Relaxed structures from a DFT study of Mg on Hf's site in HfZrO4 (P21)

They can include metastable forms and reference structures, such as a clean host or a free molecule. Learned potentials proposed many of the starting structures, and made any amorphous part.

A periodic cell (Hf15MgO64Zr16, charge -2), relaxed in r2SCAN:
96
Lattice="-0.0046 0 10.5321 10.0993 0 5.2652 -0.0023 10.1551 5.266" pbc="T T T"
O 2.196 0.761 1.927
Zr 1.182 2.518 2.419
Zr 3.84 0.018 2.771
O 2.888 3.244 3.341
O 5.219 1.275 3.85
O 0.201 1.282 3.866
O 0.193 6.36 3.876
O 0.184 3.822 4.072
O 2.86 0.734 4.58
O 7.865 0.747 4.565
O 2.868 5.781 4.581
Hf 3.867 2.541 5.091
Hf 1.169 0.015 5.421
Hf 6.207 0.001 5.439
Hf 1.177 5.072 5.442
O 2.189 3.263 5.952
O 7.251 3.273 5.962
O 2.228 8.222 5.999
O 4.841 1.281 6.468
O 9.841 1.31 6.515
O 4.856 6.345 6.468
O 4.866 3.813 6.675
O 2.135 0.695 7.182
O 7.182 0.688 7.195
O 2.134 5.729 7.218
O 7.202 5.776 7.196
Zr 6.232 2.542 7.729
Zr 1.182 7.641 7.694
Zr 6.231 7.631 7.739
Zr 1.169 2.539 7.75
Zr 8.951 0.026 8.015
Zr 3.834 0.02 8.111
Zr 3.862 5.081 8.076
Zr 8.92 5.097 8.079
O 2.893 3.25 8.596
O 7.939 3.249 8.603
O 2.886 8.335 8.625
O 7.933 8.321 8.615
O 5.264 1.273 9.127
O 0.082 1.352 9.053
O 0.176 6.37 9.14
O 5.232 6.352 9.132
O 0.201 3.844 9.345
O 5.233 3.807 9.344
O 0.194 8.909 9.311
O 5.249 8.886 9.332
O 7.914 0.74 9.819
O 2.865 0.767 9.794
O 2.848 5.832 9.841
O 7.9 5.817 9.837
Hf 3.836 2.497 10.354
Hf 8.931 2.541 10.356
Hf 3.87 7.634 10.368
Hf 8.966 7.665 10.366
Hf 6.236 0.009 10.69
Hf 1.162 5.117 10.715
Hf 6.223 5.076 10.704
O 2.212 3.333 11.228
O 7.257 3.28 11.226
O 2.183 8.357 11.232
O 7.242 8.355 11.224
O 4.877 1.276 11.716
O 9.906 1.28 11.702
O 4.849 6.348 11.724
O 9.898 6.337 11.727
O 9.912 3.808 11.947
O 4.852 8.886 11.93
O 9.879 8.855 11.939
O 4.887 3.812 11.96
O 7.215 0.713 12.444
O 2.148 5.805 12.472
O 7.204 5.785 12.458
Zr 6.239 2.544 13.006
Zr 6.225 7.633 12.991
Zr 1.156 7.671 13.021
Zr 8.933 0.018 13.343
Zr 3.853 5.076 13.325
Zr 8.917 5.094 13.34
O 7.923 3.28 13.881
O 2.903 8.303 13.872
O 7.926 8.321 13.876
O 5.237 6.338 14.383
O 5.238 3.807 14.612
O 0.19 8.909 14.56
O 5.248 8.893 14.598
O 7.897 5.829 15.11
Hf 8.953 2.521 15.637
Hf 3.87 7.608 15.629
Hf 8.926 7.643 15.612
Hf 6.224 5.072 15.967
Mg 1.225 10.081 15.975
O 7.244 8.352 16.498
O 9.887 6.383 17.016
O 9.92 3.847 17.194
O 4.868 8.892 17.201
O 9.896 8.911 17.17

A periodic cell (Hf15MgO64Zr16), relaxed in r2SCAN:
96
Lattice="-0.0046 0 10.5321 10.0993 0 5.2652 -0.0023 10.1551 5.266" pbc="T T T"
Zr 1.118 2.613 2.428
O 2.873 3.244 3.336
O 0.215 1.279 3.832
O 5.277 1.262 3.858
O 0.192 6.35 3.87
O 0.188 3.823 4.046
O 2.828 0.754 4.449
O 7.921 0.731 4.577
O 2.855 5.787 4.558
Hf 3.869 2.546 5.068
Hf 1.18 0.016 5.418
Hf 1.174 5.081 5.44
O 7.239 3.242 5.97
O 2.204 3.26 5.959
O 2.189 8.174 5.987
O 4.847 1.236 6.402
O 9.873 1.317 6.526
O 4.843 6.316 6.45
O 4.861 3.772 6.677
O 7.15 0.665 7.216
O 2.126 5.695 7.225
O 7.197 5.774 7.172
O 2.183 0.713 7.257
Zr 6.225 2.514 7.734
Zr 1.168 2.568 7.745
Zr 1.192 7.624 7.696
Zr 6.242 7.597 7.711
Zr 8.94 0.021 8.031
Zr 3.858 5.044 8.06
Zr 8.904 5.114 8.069
Zr 3.979 10.137 8.08
O 7.934 3.251 8.589
O 7.916 8.312 8.598
O 2.888 8.369 8.61
O 2.882 3.191 8.685
O 0.106 1.341 9.043
O 4.993 1.248 9.134
O 5.221 6.338 9.107
O 0.172 6.38 9.142
O 5.268 3.801 9.337
O 0.211 3.85 9.343
O 0.199 8.924 9.327
O 5.256 8.881 9.312
O 7.853 0.786 9.791
O 2.842 5.841 9.817
O 7.899 5.823 9.82
Hf 8.925 2.55 10.348
Hf 3.866 7.6 10.337
Hf 8.946 7.631 10.355
Hf 3.892 2.631 10.469
O 2.626 0.873 10.67
Hf 1.156 5.145 10.708
Hf 6.237 5.092 10.692
Hf 6.267 10.142 10.679
O 7.262 3.288 11.225
O 7.247 8.333 11.218
O 2.227 3.437 11.305
O 2.244 8.419 11.258
O 4.924 1.296 11.743
O 9.93 1.278 11.678
O 4.856 6.343 11.709
O 9.892 6.334 11.731
O 4.89 3.821 11.943
O 9.903 3.81 11.924
O 4.898 8.85 11.894
O 9.869 8.855 11.951
O 2.353 0.826 12.169
O 7.229 0.71 12.439
O 7.211 5.765 12.453
O 2.157 5.876 12.457
Zr 6.274 2.554 13
Zr 6.265 7.59 13.004
Zr 1.152 7.678 13.023
Zr 3.924 10.061 13.184
Zr 8.938 0.012 13.315
Zr 3.83 5.085 13.314
Zr 8.933 5.095 13.338
O 7.944 3.273 13.892
O 7.945 8.326 13.873
O 2.874 8.393 13.911
O 5.212 6.333 14.371
O 0.146 8.881 14.542
O 5.232 3.8 14.591
O 5.259 8.884 14.562
O 7.882 5.836 15.095
Hf 8.961 2.524 15.625
Hf 3.857 7.6 15.625
Hf 8.925 7.642 15.612
Hf 6.22 10.153 15.948
Hf 6.221 5.051 15.952
Mg 0.936 9.994 15.977
O 7.243 8.373 16.485
O 9.882 6.394 17.017
O 9.902 3.866 17.181
O 4.862 8.878 17.175
O 9.921 8.914 17.164

A periodic cell (Hf15MgO64Zr16, charge +2, atomic moments summing to 1.7 μB), relaxed in r2SCAN:
96
Lattice="-0.0046 0 10.5321 10.0993 0 5.2652 -0.0023 10.1551 5.266" pbc="T T T"
O 2.151 0.732 1.944
Zr 1.171 2.507 2.452
Zr 3.827 0.045 2.767
O 2.889 3.255 3.344
O 5.251 1.281 3.841
O 0.174 1.256 3.943
O 0.191 6.398 3.869
O 0.182 3.824 4.057
O 2.828 5.874 4.541
O 2.856 0.731 4.56
Hf 3.895 2.531 5.064
Hf 1.172 0.013 5.442
Hf 6.282 0.007 5.38
Hf 1.15 5.103 5.404
O 2.22 3.309 5.942
O 7.221 3.294 6.008
O 2.259 8.276 6.06
O 4.896 1.262 6.411
O 4.84 6.348 6.444
O 9.812 1.296 6.544
O 4.86 3.794 6.68
O 2.204 0.77 7.148
O 7.194 0.7 7.168
O 2.11 5.712 7.202
O 7.191 5.806 7.175
Zr 1.261 2.63 7.625
Zr 6.161 7.611 7.707
Zr 6.214 2.529 7.765
Zr 1.085 7.537 7.813
Zr 3.84 5.085 8.047
Zr 8.921 0.008 8.071
Zr 8.902 5.111 8.074
O 2.857 8.317 8.518
O 2.915 3.27 8.636
O 7.928 3.259 8.618
O 7.886 8.249 8.607
O 5.052 1.272 9.111
O 0.136 6.242 9.148
O 5.211 6.351 9.104
O 0.178 3.623 9.331
O 5.281 3.83 9.337
O 5.232 8.892 9.296
O 0.191 8.841 9.369
O 1.301 1.268 9.453
O 2.527 0.832 9.802
O 7.835 0.795 9.814
O 2.82 5.841 9.818
O 7.92 5.828 9.837
Hf 3.885 7.606 10.335
Hf 8.919 2.554 10.366
Hf 3.92 2.677 10.398
Hf 8.967 7.661 10.377
Hf 6.178 0.028 10.67
Hf 1.16 5.053 10.719
Hf 6.256 5.112 10.687
O 2.261 8.419 11.248
O 7.265 8.381 11.206
O 2.224 3.333 11.268
O 7.255 3.301 11.258
O 4.785 1.293 11.673
O 9.898 6.342 11.721
O 4.86 6.375 11.703
O 9.877 1.268 11.883
O 4.868 3.845 11.92
O 9.907 3.82 11.902
O 4.909 8.899 11.877
O 9.884 8.814 12.009
O 2.15 5.834 12.435
O 7.104 0.71 12.45
O 7.21 5.793 12.452
Zr 6.216 2.574 12.999
Zr 6.269 7.626 12.971
Zr 1.167 7.653 13.014
Zr 3.909 10.126 13.168
Zr 8.865 5.012 13.326
Zr 3.825 5.082 13.316
O 7.886 3.253 13.927
O 7.93 8.318 13.897
O 2.853 8.42 13.934
O 5.217 6.361 14.368
O 5.268 8.907 14.528
O 5.229 3.825 14.594
O 0.124 8.999 14.574
O 8.061 0.75 15.023
O 7.86 5.813 15.099
Hf 3.959 7.605 15.553
Hf 8.889 7.585 15.637
Hf 8.851 2.564 15.757
Hf 6.197 5.073 15.97
Mg 1.038 9.997 16.242
O 7.281 8.451 16.546
O 9.894 6.353 17.011
O 4.812 8.893 17.125
O 9.908 3.83 17.201
O 9.938 8.861 17.17
Zr 8.743 9.971 18.47

A periodic cell (Hf15MgO64Zr16, charge -1, atomic moments summing to 0.8 μB), relaxed in r2SCAN:
96
Lattice="-0.0046 0 10.5321 10.0993 0 5.2652 -0.0023 10.1551 5.266" pbc="T T T"
O 2.205 0.744 1.885
Zr 1.176 2.52 2.413
Zr 3.85 0.001 2.773
O 2.885 3.245 3.337
O 5.212 1.268 3.83
O 0.198 1.276 3.856
O 0.194 6.36 3.876
O 0.188 3.818 4.062
O 2.841 0.738 4.578
O 7.871 0.754 4.561
O 2.861 5.786 4.575
Hf 3.865 2.544 5.081
Hf 1.157 0.005 5.428
Hf 1.17 5.074 5.437
O 2.193 3.265 5.96
O 7.25 3.268 5.963
O 2.217 8.237 5.994
O 4.847 1.261 6.439
O 9.835 1.304 6.513
O 4.852 6.335 6.465
O 4.867 3.797 6.676
O 7.169 0.683 7.199
O 2.133 5.725 7.216
O 7.203 5.78 7.191
O 2.164 0.706 7.26
Zr 6.238 2.532 7.723
Zr 1.155 2.567 7.749
Zr 1.184 7.634 7.699
Zr 6.234 7.624 7.739
Zr 8.941 0.025 8.019
Zr 3.864 5.078 8.06
Zr 8.924 5.1 8.071
O 2.899 3.214 8.62
O 7.936 3.254 8.598
O 2.881 8.332 8.627
O 7.928 8.33 8.616
O 0.082 1.359 9.047
O 5.189 1.272 9.116
O 5.226 6.347 9.12
O 0.177 6.375 9.145
O 0.204 3.85 9.338
O 5.246 3.821 9.339
O 0.193 8.914 9.325
O 5.236 8.882 9.339
O 2.743 0.78 9.841
O 7.895 0.757 9.815
O 2.85 5.82 9.833
O 7.903 5.827 9.827
Hf 8.928 2.544 10.348
Hf 3.885 2.593 10.382
Hf 3.863 7.614 10.361
Hf 8.965 7.662 10.364
Hf 6.237 0.005 10.693
Hf 1.16 5.122 10.719
Hf 6.24 5.091 10.699
Hf 6.224 10.147 10.687
O 2.222 3.346 11.237
O 7.252 3.283 11.222
O 2.2 8.375 11.246
O 7.247 8.354 11.227
O 4.846 1.268 11.682
O 9.925 1.285 11.698
O 4.856 6.346 11.721
O 9.899 6.34 11.729
O 4.88 3.81 11.943
O 9.902 3.814 11.936
O 4.868 8.876 11.934
O 9.882 8.856 11.95
O 7.207 0.72 12.443
O 2.152 5.822 12.467
O 7.208 5.786 12.456
Zr 6.249 2.546 13.004
Zr 6.244 7.617 13.001
Zr 1.162 7.677 13.035
Zr 8.934 0.018 13.345
Zr 3.846 5.082 13.326
Zr 8.923 5.101 13.34
Zr 3.897 10.132 13.301
O 7.922 3.287 13.879
O 2.91 8.318 13.875
O 7.93 8.325 13.882
O 5.231 6.339 14.383
O 5.236 3.807 14.604
O 0.179 8.915 14.572
O 5.239 8.898 14.601
O 7.894 5.834 15.104
Hf 8.956 2.521 15.634
Hf 3.861 7.601 15.633
Hf 8.924 7.641 15.621
Hf 6.226 5.065 15.965
Mg 1.13 10.025 16.044
O 7.245 8.363 16.501
O 9.889 6.386 17.019
O 9.926 3.844 17.19
O 4.868 8.885 17.206
O 9.906 8.913 17.184

A periodic cell (Hf15MgO64Zr16, charge +1, atomic moments summing to 0.9 μB), relaxed in r2SCAN:
96
Lattice="-0.0046 0 10.5321 10.0993 0 5.2652 -0.0023 10.1551 5.266" pbc="T T T"
O 2.14 0.705 1.956
Zr 1.177 2.498 2.433
Zr 3.82 0.014 2.78
O 2.894 3.241 3.331
O 5.247 1.276 3.835
O 0.174 1.266 3.936
O 0.186 6.406 3.871
O 0.184 3.829 4.053
O 2.837 5.824 4.537
O 2.857 0.737 4.575
Hf 3.899 2.531 5.057
Hf 1.168 0.01 5.439
Hf 6.286 0.003 5.386
Hf 1.141 5.121 5.4
O 2.214 3.302 5.933
O 7.219 3.296 5.995
O 2.169 8.188 6.001
O 4.895 1.264 6.41
O 9.826 1.292 6.517
O 4.821 6.355 6.458
O 4.859 3.801 6.676
O 7.198 0.712 7.163
O 2.196 0.777 7.161
O 2.11 5.686 7.208
O 7.182 5.802 7.176
Zr 1.267 2.638 7.614
Zr 1.176 7.58 7.74
Zr 6.152 7.612 7.714
Zr 6.211 2.534 7.756
Zr 8.931 0.014 8.055
Zr 3.853 5.091 8.058
Zr 8.902 5.116 8.072
O 2.924 3.267 8.626
O 7.929 3.26 8.607
O 2.894 8.311 8.61
O 7.885 8.252 8.611
O 5.062 1.275 9.102
O 0.159 6.262 9.141
O 5.22 6.351 9.122
O 0.192 3.622 9.327
O 5.282 3.833 9.338
O 0.2 8.863 9.341
O 5.252 8.893 9.316
O 1.298 1.236 9.457
O 2.56 0.819 9.844
O 7.838 0.794 9.818
O 2.833 5.824 9.832
O 7.919 5.825 9.837
Hf 3.869 7.618 10.344
Hf 8.914 2.557 10.361
Hf 3.921 2.676 10.396
Hf 8.973 7.671 10.384
Hf 6.172 0.016 10.672
Hf 1.155 5.065 10.717
Hf 6.254 5.121 10.698
O 7.253 3.303 11.25
O 7.263 8.376 11.219
O 2.224 3.333 11.257
O 2.248 8.424 11.267
O 4.776 1.289 11.667
O 9.883 6.338 11.727
O 4.86 6.371 11.724
O 9.88 1.275 11.878
O 4.871 3.84 11.92
O 9.91 3.82 11.898
O 4.911 8.901 11.893
O 9.866 8.826 11.998
O 7.102 0.725 12.446
O 2.145 5.839 12.44
O 7.209 5.795 12.464
Zr 6.223 2.574 12.997
Zr 6.247 7.619 13.002
Zr 1.168 7.672 13.017
Zr 3.908 10.117 13.185
Zr 8.889 5.042 13.325
Zr 3.831 5.093 13.319
O 7.901 3.259 13.911
O 7.914 8.336 13.905
O 2.867 8.415 13.891
O 5.211 6.358 14.385
O 0.114 9.022 14.546
O 5.235 3.822 14.591
O 5.23 8.908 14.56
O 8.052 0.752 15.014
O 7.868 5.819 15.099
Hf 3.829 7.622 15.614
Hf 8.914 7.598 15.611
Hf 8.851 2.562 15.741
Hf 6.183 5.096 15.963
Mg 1.087 9.911 16.22
O 7.303 8.457 16.559
O 9.889 6.361 17.01
O 9.904 3.833 17.194
O 4.831 8.896 17.158
O 9.934 8.867 17.15
Zr 8.734 9.961 18.454

A periodic cell (Hf15MgO64Zr16, charge +1, atomic moments summing to 0.9 μB), relaxed in r2SCAN:
96
Lattice="-0.0046 0 10.5321 10.0993 0 5.2652 -0.0023 10.1551 5.266" pbc="T T T"
Zr 1.1 2.604 2.438
O 2.859 3.271 3.337
O 0.214 1.273 3.834
O 5.278 1.264 3.854
O 0.192 6.342 3.865
O 0.19 3.815 4.049
O 2.825 0.759 4.438
O 7.923 0.73 4.574
O 2.849 5.81 4.555
Hf 3.887 2.54 5.066
Hf 1.178 0.018 5.416
Hf 1.174 5.078 5.437
O 7.243 3.243 5.972
O 2.217 3.262 5.963
O 2.209 8.223 6.001
O 4.85 1.233 6.403
O 9.879 1.311 6.527
O 4.847 6.316 6.451
O 4.857 3.768 6.679
O 7.152 0.667 7.212
O 2.134 5.711 7.215
O 7.202 5.777 7.17
O 2.187 0.714 7.255
Zr 6.227 2.513 7.735
Zr 1.168 7.622 7.701
Zr 6.25 7.597 7.711
Zr 1.156 2.556 7.75
Zr 8.939 0.019 8.028
Zr 3.865 5.056 8.055
Zr 8.904 5.106 8.066
Zr 3.988 10.143 8.078
O 7.936 3.25 8.59
O 7.919 8.316 8.596
O 2.877 8.373 8.604
O 2.872 3.194 8.703
O 4.993 1.248 9.133
O 0.119 1.327 9.056
O 5.223 6.341 9.104
O 0.174 6.375 9.14
O 0.217 3.843 9.347
O 5.271 3.805 9.334
O 0.205 8.919 9.321
O 5.251 8.884 9.306
O 7.855 0.785 9.789
O 2.842 5.844 9.811
O 7.899 5.822 9.814
Hf 8.924 2.545 10.35
Hf 3.883 7.593 10.335
Hf 8.944 7.627 10.348
Hf 3.924 2.626 10.464
O 2.596 0.904 10.7
Hf 6.243 5.091 10.69
Hf 1.152 5.155 10.702
Hf 6.272 10.14 10.679
O 7.263 3.29 11.227
O 7.247 8.334 11.215
O 2.244 3.44 11.307
O 2.255 8.423 11.253
O 4.932 1.292 11.739
O 9.935 1.278 11.683
O 4.861 6.343 11.709
O 9.903 6.335 11.725
O 4.885 3.819 11.942
O 9.909 3.806 11.925
O 4.896 8.847 11.896
O 9.87 8.854 11.938
O 2.361 0.854 12.176
O 7.237 0.715 12.438
O 7.218 5.772 12.448
O 2.166 5.875 12.445
Zr 6.281 2.553 13
Zr 6.273 7.592 13.005
Zr 1.142 7.673 13.028
Zr 3.926 10.065 13.183
Zr 8.942 0.008 13.316
Zr 3.844 5.101 13.317
Zr 8.932 5.09 13.336
O 7.952 3.269 13.892
O 7.949 8.327 13.871
O 2.869 8.393 13.919
O 5.222 6.336 14.375
O 0.152 8.871 14.544
O 5.232 3.801 14.59
O 5.261 8.887 14.561
O 7.885 5.833 15.091
Hf 8.961 2.519 15.627
Hf 3.881 7.602 15.623
Hf 8.924 7.641 15.612
Hf 6.229 5.049 15.956
Mg 0.921 9.998 15.964
Hf 6.23 10.149 15.951
O 7.247 8.372 16.486
O 9.886 6.393 17.014
O 9.912 3.861 17.18
O 4.864 8.877 17.175
O 9.925 8.911 17.159

A periodic cell (Hf31MgO128Zr32, charge -2), relaxed in r2SCAN:
192
Lattice="10.1016 -10.1551 -0.0009 -10.1016 -10.1551 0.0009 -10.097 0 -10.5312" pbc="T T T"
Hf -13.965 -15.238 -10.364
Hf -8.927 -15.211 -10.361
Hf -3.871 -10.156 -10.362
Hf -13.975 -10.146 -10.37
Hf -8.923 -10.142 -10.368
Hf -13.974 -5.075 -10.369
Hf -8.92 -5.07 -10.359
Mg -18.96 -10.238 -10.345
O -7.881 -16.98 -9.835
O -2.851 -11.955 -9.843
O -12.942 -11.946 -9.83
O -7.897 -11.941 -9.837
O -12.942 -6.87 -9.837
O -7.901 -6.889 -9.844
O -2.838 -6.879 -9.835
O -7.873 -1.924 -9.803
O -5.243 -13.956 -9.343
O -10.294 -13.936 -9.332
O -15.32 -8.871 -9.346
O -10.29 -8.873 -9.341
O -5.25 -8.879 -9.339
O -0.253 -8.846 -9.279
O -10.298 -3.814 -9.34
O -5.235 -3.808 -9.334
O -10.266 -16.469 -9.136
O -5.217 -16.492 -9.116
O -15.323 -11.414 -9.129
O -10.277 -11.407 -9.137
O -5.237 -11.421 -9.129
O -0.207 -11.449 -9.123
O -10.28 -6.345 -9.131
O -5.227 -6.345 -9.129
O -7.905 -19.555 -8.603
O -12.986 -14.523 -8.609
O -7.936 -14.495 -8.609
O -2.896 -14.528 -8.607
O -2.915 -9.465 -8.6
O -12.983 -9.439 -8.617
O -7.942 -9.447 -8.612
O -7.958 -4.422 -8.589
Zr -8.915 -17.799 -8.11
Zr -13.97 -12.678 -8.065
Zr -8.915 -12.67 -8.066
Zr -3.855 -12.679 -8.072
Zr -13.972 -7.6 -8.068
Zr -8.909 -7.598 -8.069
Zr -3.852 -7.611 -8.075
Zr -8.912 -2.51 -8.106
Zr -16.363 -10.135 -7.758
Zr -1.142 -10.129 -7.78
Zr -11.271 -15.222 -7.735
Zr -6.236 -15.228 -7.737
Zr -11.285 -10.138 -7.742
Zr -6.225 -10.137 -7.735
Zr -11.278 -5.056 -7.74
Zr -6.231 -5.067 -7.736
O -7.211 -17.052 -7.185
O -12.254 -11.981 -7.194
O -7.207 -11.973 -7.188
O -2.161 -11.989 -7.192
O -12.253 -6.903 -7.198
O -7.194 -6.915 -7.199
O -2.155 -6.899 -7.193
O -7.206 -1.819 -7.177
O -4.873 -13.952 -6.675
O -9.917 -13.948 -6.668
O -14.976 -8.876 -6.679
O -9.921 -8.874 -6.69
O -4.869 -8.873 -6.672
O 0.201 -8.874 -6.653
O -9.918 -3.797 -6.674
O -4.866 -3.801 -6.673
O -9.91 -16.486 -6.461
O -4.849 -16.489 -6.461
O -14.943 -11.42 -6.462
O -9.903 -11.411 -6.479
O -4.855 -11.411 -6.469
O 0.198 -11.405 -6.475
O -9.901 -6.336 -6.471
O -4.851 -6.338 -6.466
O -7.253 -14.48 -5.962
O -2.201 -14.487 -5.971
O -12.306 -9.406 -5.978
O -7.251 -9.405 -5.976
O -2.199 -9.401 -5.977
O 2.859 -9.411 -5.951
O -7.243 -4.333 -5.964
O -2.198 -4.326 -5.966
Hf -1.169 -12.68 -5.455
Hf -6.227 -17.761 -5.446
Hf -11.271 -12.678 -5.437
Hf -6.223 -12.677 -5.43
Hf -11.274 -7.604 -5.443
Hf -6.223 -7.608 -5.432
Hf -1.169 -7.61 -5.445
Hf -6.221 -2.524 -5.444
Hf -8.928 -15.219 -5.091
Hf -3.877 -15.22 -5.098
Hf -13.98 -10.142 -5.098
Hf -8.927 -10.144 -5.108
Hf -3.874 -10.144 -5.101
Hf 1.172 -10.141 -5.106
Hf -8.927 -5.064 -5.102
Hf -3.874 -5.067 -5.1
O -2.846 -17.021 -4.574
O -7.905 -11.945 -4.567
O -2.842 -11.943 -4.569
O 2.204 -11.944 -4.566
O -7.899 -6.862 -4.583
O -2.846 -6.866 -4.571
O 2.203 -6.865 -4.564
O -2.85 -1.795 -4.571
O -5.247 -13.951 -4.072
O -0.195 -13.946 -4.073
O -10.292 -8.873 -4.108
O -5.245 -8.87 -4.066
O -0.195 -8.87 -4.064
O 4.853 -8.872 -4.074
O -5.243 -3.794 -4.071
O -0.199 -3.788 -4.059
O -5.224 -16.493 -3.861
O -0.182 -16.489 -3.865
O -10.293 -11.405 -3.889
O -5.229 -11.411 -3.868
O -0.179 -11.409 -3.868
O 4.872 -11.413 -3.864
O -5.229 -6.33 -3.866
O -0.182 -6.33 -3.858
O -2.891 -19.594 -3.352
O -7.955 -9.445 -3.364
O -2.887 -9.436 -3.351
O -7.951 -14.521 -3.333
O -2.891 -14.513 -3.35
O 2.157 -14.513 -3.349
O 2.151 -9.441 -3.341
O -2.895 -4.366 -3.345
Zr -3.854 -17.761 -2.797
Zr -3.879 -12.67 -2.804
Zr 1.183 -12.677 -2.807
Zr -8.936 -12.641 -2.775
Zr -8.931 -7.611 -2.791
Zr -3.873 -7.596 -2.8
Zr 1.182 -7.594 -2.803
Zr -3.86 -2.52 -2.796
Zr -6.238 -15.218 -2.474
Zr -1.186 -15.217 -2.466
Zr -11.259 -10.136 -2.456
Zr -1.184 -10.134 -2.473
Zr 3.867 -10.137 -2.479
Zr -6.235 -5.063 -2.467
Zr -1.185 -5.05 -2.455
Zr -6.268 -10.132 -2.422
O -2.173 -17.029 -1.921
O -7.187 -12.01 -1.933
O -2.158 -11.974 -1.929
O 2.891 -11.976 -1.927
O -7.215 -6.885 -1.94
O -2.156 -6.903 -1.927
O 2.898 -6.915 -1.931
O -2.165 -1.827 -1.918
O -10.015 -8.8 -1.489
O -4.86 -13.966 -1.414
O 0.176 -13.939 -1.409
O -4.836 -8.881 -1.412
O 0.184 -8.871 -1.408
O 5.223 -8.878 -1.413
O -4.87 -3.798 -1.41
O 0.192 -3.795 -1.395
O -4.858 -16.498 -1.198
O 0.201 -16.465 -1.197
O -9.902 -11.397 -1.24
O -4.847 -11.416 -1.2
O 0.197 -11.406 -1.206
O 5.238 -11.414 -1.203
O -4.866 -6.342 -1.199
O 0.197 -6.334 -1.2
O -2.202 -14.472 -0.699
O 2.842 -14.468 -0.71
O -7.236 -9.385 -0.744
O -2.19 -9.412 -0.701
O 2.849 -9.412 -0.705
O 7.875 -9.407 -0.704
O 2.868 -4.369 -0.694
O -2.199 -4.331 -0.701
Hf -1.136 -17.796 -0.164
Hf -6.232 -12.698 -0.168
Hf -1.174 -12.678 -0.177
Hf 3.878 -12.687 -0.173
Hf -6.268 -7.658 -0.189
Hf -1.174 -7.606 -0.174
Hf 3.881 -7.609 -0.176
Hf -1.126 -2.482 -0.17
